Relaxed surfaces of Ca2InRuO6 (C2/m)

Miller indices refer to the conventional cell with roughly a = 9.7 Å, b = 5.6 Å, c = 5.7 Å, beta = 124.5°. A slab's termination, or an adsorbate's site, needn't be the most stable one. Unless it was free, the lattice is the bulk crystal's, which may come from another functional.

A (111) slab (8 Ca, 4 In, 24 O and 4 Ru atoms), relaxed in r2SCAN:
40
Lattice="5.5309 0 0 0.0863 7.9013 0 0 0 25.8214" pbc="T T F"
O 3.866 3.766 7.803
O 2.036 7.641 7.759
O 0.285 1.997 8.351
Ca 2.667 1.816 8.494
Ca 2.897 5.795 8.69
In 0.244 7.791 8.694
Ru 5.386 3.772 8.823
O 5.271 5.745 8.949
O 1.725 3.868 9.574
O 3.92 0.409 9.911
O 4.689 3.528 10.519
O 1.233 7.786 10.583
O 3.179 5.914 11.057
Ca 5.539 5.888 11.397
In 2.731 3.858 11.459
Ru 2.918 7.78 11.513
Ca 0.065 1.677 11.607
O 2.532 1.78 11.89
O 4.582 7.712 12.546
O 1.028 4.286 12.688
O 1.926 7.312 13.133
O 3.902 3.885 13.274
O 0.335 1.917 13.93
Ca 2.801 2.019 14.213
Ru 5.565 3.817 14.307
Ca 2.945 5.71 14.423
In 0.222 7.739 14.361
O 5.304 5.684 14.764
O 1.72 3.811 15.237
O 3.708 0.169 15.302
O 4.477 3.287 15.909
O 1.227 7.729 16.246
O 3.212 5.852 16.871
Ru 3.097 7.826 16.997
In 2.709 3.806 17.126
Ca 5.587 5.803 17.13
Ca 0.199 1.881 17.327
O 2.581 1.699 17.47
O 4.617 7.831 18.018
O 0.916 3.957 18.061

A (31-1) slab (8 Ca, 4 In, 24 O and 4 Ru atoms), relaxed in r2SCAN:
40
Lattice="5.6242 0 0 0.1019 7.9011 0 0 0 25.4993" pbc="T T F"
O 3.767 0.138 7.575
O 1.809 4.366 7.788
O 0.467 2.169 8.263
Ca 2.801 1.983 8.378
In 5.485 0.159 8.624
Ca 3.073 6.157 8.589
Ru 0.277 4.015 8.723
O 5.439 5.905 8.883
O 4.063 3.591 9.489
O 1.765 0.123 9.635
O 0.988 3.992 10.433
O 4.455 0.417 10.487
O 3.183 6.048 10.975
In 2.951 3.973 11.303
Ca 5.572 5.997 11.298
Ru 2.759 0.032 11.351
Ca 0.133 2.036 11.486
O 2.498 1.934 11.686
O 1.207 7.587 12.344
O 4.734 4.066 12.463
O 3.849 7.815 13.037
O 1.751 4.295 13.156
O 0.358 2.046 13.814
Ca 2.723 1.943 14.014
Ru 0.097 3.948 14.15
In 5.53 0.007 14.197
Ca 3.01 5.884 14.201
O 5.399 5.833 14.525
O 4.025 3.563 15.013
O 1.97 7.889 15.067
O 1.091 3.857 15.866
O 4.417 0.39 16.01
O 3.144 5.977 16.618
Ru 2.681 7.866 16.777
In 2.996 3.821 16.876
Ca 5.51 5.723 16.912
Ca 0.056 1.997 17.123
O 2.389 1.811 17.237
O 1.149 7.516 17.711
O 4.713 3.841 17.926

A (100) slab (12 Ca, 6 In, 36 O and 6 Ru atoms), relaxed in r2SCAN with the first 20 atoms held:
60
Lattice="7.8994 0 0 0.0121 7.9017 0 0 0 25.4862" pbc="T T F"
O 7.435 3.488 11.447
O 3.491 7.439 11.447
Ca 5.804 1.854 11.592
Ca 2.035 2.031 11.553
Ca 1.861 5.805 11.592
Ca 5.991 5.981 11.553
O 0.404 0.397 11.698
O 4.36 4.348 11.698
O 3.919 2.001 13.048
O 2.007 3.913 13.044
O 7.875 5.952 13.048
O 5.963 7.864 13.044
Ru 3.89 3.884 13.541
In 7.84 3.884 13.541
In 3.896 7.835 13.541
Ru 7.846 7.835 13.541
O 7.804 1.817 14.034
O 5.773 3.856 14.039
O 3.861 5.768 14.034
O 1.829 7.807 14.039
O 3.491 3.711 7.562
O 7.447 7.662 7.562
O 4.211 0.371 7.724
O 0.268 4.322 7.724
Ca 6.122 1.547 7.871
Ca 2.368 1.82 7.875
Ca 2.179 5.498 7.871
Ca 6.324 5.771 7.875
O 6.074 3.485 9.113
O 2.131 7.436 9.113
O 0.493 2.01 9.22
O 4.449 5.961 9.22
Ru 0.033 3.849 9.573
In 4.058 3.881 9.587
In 0.114 7.832 9.587
Ru 3.989 7.8 9.573
O 3.605 1.813 9.947
O 7.561 5.764 9.947
O 5.86 0.28 9.98
O 1.916 4.231 9.98
O 3.52 3.325 15.389
O 7.476 7.276 15.389
O 4.477 0.189 15.589
Ca 1.705 1.883 15.635
Ca 5.832 2.107 15.619
O 0.533 4.14 15.589
Ca 5.661 5.834 15.635
Ca 1.889 6.058 15.619
O 2.026 0.087 17.084
O 7.637 1.935 17.065
O 5.981 4.038 17.084
O 3.693 5.886 17.065
Ru 0.048 3.896 17.369
Ru 4.004 7.846 17.369
In 3.833 3.826 17.455
In 7.789 7.777 17.455
O 4.226 1.75 17.778
O 0.283 5.701 17.778
O 1.798 3.433 17.877
O 5.754 7.384 17.877

A (110) slab (12 Ca, 6 In, 36 O and 6 Ru atoms), relaxed in r2SCAN with the first 22 atoms held:
60
Lattice="5.6242 0 0 0.1177 9.5948 0 0 0 28.6829" pbc="T T F"
In 5.64 3.138 12.064
In 2.887 7.936 12.064
O 1.84 3.775 12.952
O 4.711 8.572 12.952
Ca 2.881 1.624 13.192
Ca 0.128 6.421 13.192
O 4.468 4.5 13.279
O 1.714 9.298 13.279
O 5.245 1.643 13.523
O 2.492 6.44 13.523
Ru 2.836 4.708 14.341
Ru 5.707 9.505 14.341
O 3.179 2.975 15.16
O 0.426 7.772 15.16
O 3.957 0.117 15.404
O 1.204 4.915 15.404
Ca 5.543 2.994 15.49
Ca 2.79 7.791 15.49
O 0.96 0.843 15.731
O 3.831 5.64 15.731
In 2.785 1.479 16.619
In 5.656 6.277 16.619
In 2.879 4.811 7.493
O 4.731 5.092 8.443
O 1.686 0.505 8.699
O 1.752 6.079 8.717
O 4.368 1.326 8.784
O 2.381 3.216 8.768
O 5.204 7.903 8.772
Ca 0.137 3.108 9
Ca 2.916 7.986 8.96
Ru 5.644 6.342 9.644
Ru 2.826 1.495 9.66
O 0.448 4.678 10.694
O 4.01 6.596 10.748
Ca 5.69 9.45 10.672
O 3.369 9.47 10.678
O 1.193 1.849 10.831
Ca 2.759 4.647 10.902
O 1.098 7.392 10.974
O 3.795 2.56 11.053
O 4.626 2.058 17.632
O 1.82 6.82 17.71
Ca 0.158 9.567 17.781
O 1.604 2.769 17.85
O 4.532 7.617 17.934
O 5.173 4.743 18.005
Ca 2.853 4.763 18.012
O 2.469 9.535 17.988
Ru 5.601 3.124 19.024
Ru 2.899 7.871 19.039
Ca 2.667 1.51 19.681
Ca 5.627 6.228 19.722
O 0.423 1.404 19.915
O 4.059 3.292 19.899
O 3.339 6.31 19.911
O 1.116 4.115 19.984
O 1.168 8.135 19.968
O 3.814 9.121 20.238
In 5.665 9.403 21.19

A (11-1) slab (8 Ca, 4 In, 24 O and 4 Ru atoms), relaxed in r2SCAN with the first 17 atoms held:
40
Lattice="5.5309 0 0 0.016 5.6242 0 0 0 29.3662" pbc="T T F"
Ru 5.488 0.051 11.892
O 1.634 1.042 11.872
In 2.73 2.863 11.892
O 3.827 4.684 11.913
O 4.5 1.686 12.324
O 0.281 5.331 13.783
Ca 2.668 5.622 13.779
Ca 5.522 2.968 13.956
O 2.379 3.259 13.952
O 3.675 1.28 15.411
In 5.445 0.102 15.843
Ru 2.687 2.914 15.843
O 4.364 3.905 15.822
O 1.01 1.923 15.863
O 1.7 4.549 16.275
O 2.995 2.57 17.734
Ca 5.383 2.861 17.73
O 3.866 1.344 7.465
In 5.507 0.015 7.944
O 1.213 1.689 7.986
Ru 2.794 2.75 8.064
O 4.232 4.029 8.144
O 1.572 4.284 8.423
Ca 5.528 2.803 9.723
O 3.108 2.379 9.854
Ca 2.781 5.619 9.946
O 5.189 0.435 10.015
O 0.981 4.043 11.429
Ca 2.735 0.224 17.852
O 5.119 0.498 17.895
O 0.831 4.08 19.432
O 3.734 4.782 19.745
Ru 5.396 0.144 19.814
O 1.554 1.105 19.765
In 2.672 2.935 19.827
O 4.421 1.775 20.228
Ca 0.1 3.185 21.537
Ca 2.551 5.601 21.526
O 0.114 5.461 21.699
O 2.324 3.324 21.865

A (021) slab (20 Ca, 10 In, 60 O and 10 Ru atoms), relaxed in r2SCAN with the first 38 atoms held:
100
Lattice="9.5955 0 0 -3.3879 10.7288 0 0 0 27.1625" pbc="T T F"
Ru -0.021 2.846 11.748
Ru -1.715 8.21 11.748
Ca 3.061 3.866 12.285
Ca 1.367 9.23 12.285
O 7.846 3.348 12.491
O 6.152 8.713 12.491
O 3.866 0.7 12.566
O -0.209 1.081 12.575
O 2.172 6.065 12.566
O -1.903 6.445 12.575
In 6.346 4.785 12.942
In 4.652 10.15 12.942
O 4.998 3.126 13.309
O 0.924 3.506 13.318
O 3.304 8.49 13.309
O -0.77 8.87 13.318
O 6.539 0.858 13.393
O 4.845 6.222 13.393
Ca 1.728 0.341 13.599
Ca 0.034 5.705 13.599
Ru 4.811 1.36 14.136
Ru 3.117 6.725 14.136
Ca 7.894 2.38 14.672
Ca 6.2 7.744 14.672
O 3.083 1.863 14.878
O 1.389 7.227 14.878
O 7.004 4.579 14.953
O 2.93 4.959 14.962
O 5.31 9.943 14.953
O 1.236 10.324 14.962
In 1.582 3.299 15.329
In -0.112 8.664 15.329
O 0.235 1.64 15.697
O 5.756 2.02 15.706
O -1.459 7.004 15.697
O 4.062 7.385 15.706
O 0.082 4.736 15.781
O -1.612 10.101 15.781
O -0.002 2.996 7.369
O -1.696 8.36 7.368
O 3.851 3.731 7.803
O 2.157 9.095 7.803
Ca 4.503 1.537 7.9
Ca 2.81 6.901 7.9
In 7.92 2.413 8.115
In 6.226 7.778 8.115
O 6.59 0.904 8.582
O 2.496 1.028 8.619
O 6.583 3.95 8.649
O 4.896 6.268 8.582
O 0.802 6.392 8.619
O 4.889 9.315 8.649
Ca 1.674 3.241 8.728
Ca -0.02 8.605 8.728
Ru 4.788 4.358 9.294
Ru 3.094 9.722 9.294
Ca 9.567 0.037 9.973
Ca 7.873 5.402 9.972
O 4.602 2.586 10.129
O 3.094 4.891 10.133
O 2.908 7.951 10.129
O 1.4 10.255 10.133
O 8.695 2.189 10.162
O 7.001 7.554 10.162
In 3.18 0.893 10.537
In 1.486 6.257 10.537
O 5.748 5.017 10.946
O 4.054 10.381 10.946
O 0.142 4.63 11.016
O -1.552 9.994 11.016
Ca 6.53 1.797 11.094
O 1.724 2.373 11.076
Ca 4.836 7.162 11.094
O 0.03 7.738 11.076
Ca 4.906 4.236 15.77
Ca 3.212 9.6 15.77
Ru -1.652 5.229 16.592
Ru -3.346 10.594 16.592
Ca 3.127 0.822 16.91
Ca 1.433 6.187 16.91
O 7.878 0.349 17.267
O 2.387 3.07 17.318
O 6.184 5.713 17.267
O 0.693 8.435 17.318
O 7.834 3.355 17.396
O 6.14 8.72 17.396
In 6.436 1.814 17.667
In 4.742 7.178 17.666
O 5.09 0.135 17.989
O 3.396 5.499 17.989
O 1.039 0.509 18.058
O -0.655 5.873 18.058
Ca 0.253 2.609 18.151
Ca -1.441 7.974 18.151
O 4.879 2.968 18.654
O 3.185 8.332 18.654
Ru 3.304 3.83 18.821
Ru 1.61 9.195 18.821
O 1.983 3.526 19.894
O 0.289 8.891 19.894

A (11-1) slab (24 Ca, 12 In, 72 O and 12 Ru atoms), relaxed in r2SCAN with the first 48 atoms held:
120
Lattice="5.5309 0 0 0.048 16.8726 0 0 0 30.9973" pbc="T T F"
O 3.675 1.28 13.091
O 3.691 6.904 13.091
O 3.707 12.528 13.091
In 5.445 0.102 13.523
O 1.01 1.923 13.544
Ru 2.687 2.914 13.523
O 4.364 3.905 13.503
In 5.461 5.726 13.523
O 1.026 7.548 13.544
Ru 2.703 8.539 13.523
O 4.38 9.529 13.503
In 5.477 11.351 13.523
O 1.042 13.172 13.544
Ru 2.719 14.163 13.523
O 4.396 15.154 13.503
O 1.7 4.549 13.956
O 1.715 10.173 13.956
O 1.731 15.797 13.956
O 2.995 2.57 15.415
Ca 5.383 2.861 15.411
O 3.011 8.194 15.415
Ca 5.399 8.485 15.411
O 3.027 13.818 15.415
Ca 5.415 14.109 15.411
Ca 2.706 0.207 15.587
O 5.094 0.498 15.583
Ca 2.722 5.831 15.587
O 5.11 6.122 15.583
Ca 2.738 11.455 15.587
O 5.126 11.746 15.583
O 0.874 4.143 17.042
O 0.89 9.767 17.042
O 0.906 15.391 17.042
Ru 5.401 0.153 17.474
O 1.547 1.144 17.453
In 2.644 2.965 17.474
O 3.741 4.787 17.494
Ru 5.417 5.777 17.474
O 1.563 6.768 17.453
In 2.66 8.59 17.474
O 3.757 10.411 17.494
Ru 5.433 11.402 17.474
O 1.579 12.393 17.453
In 2.676 14.214 17.474
O 3.773 16.035 17.494
O 4.414 1.788 17.906
O 4.43 7.412 17.906
O 4.446 13.036 17.906
O 3.031 2.782 7.631
O 5.052 5.461 7.649
O 5.292 0.56 7.702
Ca 2.875 0.325 7.916
Ca 2.767 5.149 7.898
Ca 5.308 2.828 7.973
O 1.269 15.435 8.876
O 0.98 9.823 9.053
O 1.692 6.736 9.181
O 1.083 4.119 9.317
Ru 5.485 5.759 9.451
In 2.67 8.566 9.479
O 3.852 10.277 9.548
O 3.942 15.855 9.492
Ru 0.098 16.856 9.495
In 2.739 14.081 9.6
O 1.695 1.04 9.705
In 2.766 2.812 9.732
Ru 5.493 11.232 9.716
O 4.398 7.312 9.808
O 3.965 4.598 9.874
O 1.433 12.47 9.856
O 4.577 1.668 10.022
O 4.332 12.809 10.094
O 0.361 5.735 11.436
Ca 2.651 5.734 11.414
Ca 2.717 11.251 11.406
O 0.306 16.453 11.431
O 0.252 10.775 11.488
Ca 2.728 16.8 11.518
Ca 5.53 3.108 11.596
Ca 5.445 8.369 11.649
O 2.386 8.813 11.592
Ca 5.539 14.15 11.609
O 2.432 14.523 11.644
O 2.333 3.341 11.69
Ca 2.676 5.946 19.349
O 0.257 10.975 19.308
Ca 2.581 0.166 19.388
O 0.204 5.503 19.406
Ca 2.591 11.208 19.402
O 0.205 16.665 19.353
O 2.338 3.542 19.509
Ca 5.44 14.388 19.48
Ca 5.404 3.065 19.591
O 2.229 8.582 19.561
Ca 5.47 8.582 19.584
O 2.332 14.736 19.567
O 3.79 1.508 20.904
O 3.543 12.648 20.975
O 1.159 1.844 21.138
O 4.156 9.718 21.123
O 3.723 7.005 21.189
Ru 2.628 3.084 21.281
In 5.355 11.504 21.265
O 0.895 13.276 21.293
In 5.382 0.235 21.397
O 4.268 4.04 21.449
In 5.451 5.75 21.519
Ru 2.636 8.557 21.547
Ru 2.54 14.332 21.502
O 4.227 15.334 21.506
O 1.507 10.197 21.682
O 0.898 7.58 21.816
O 1.609 4.491 21.944
O 1.368 15.754 22.121
Ca 2.813 11.489 23.025
Ca 5.354 9.167 23.1
Ca 5.245 13.992 23.081
O 3.069 8.854 23.348
O 2.829 13.756 23.295
O 5.09 11.534 23.366
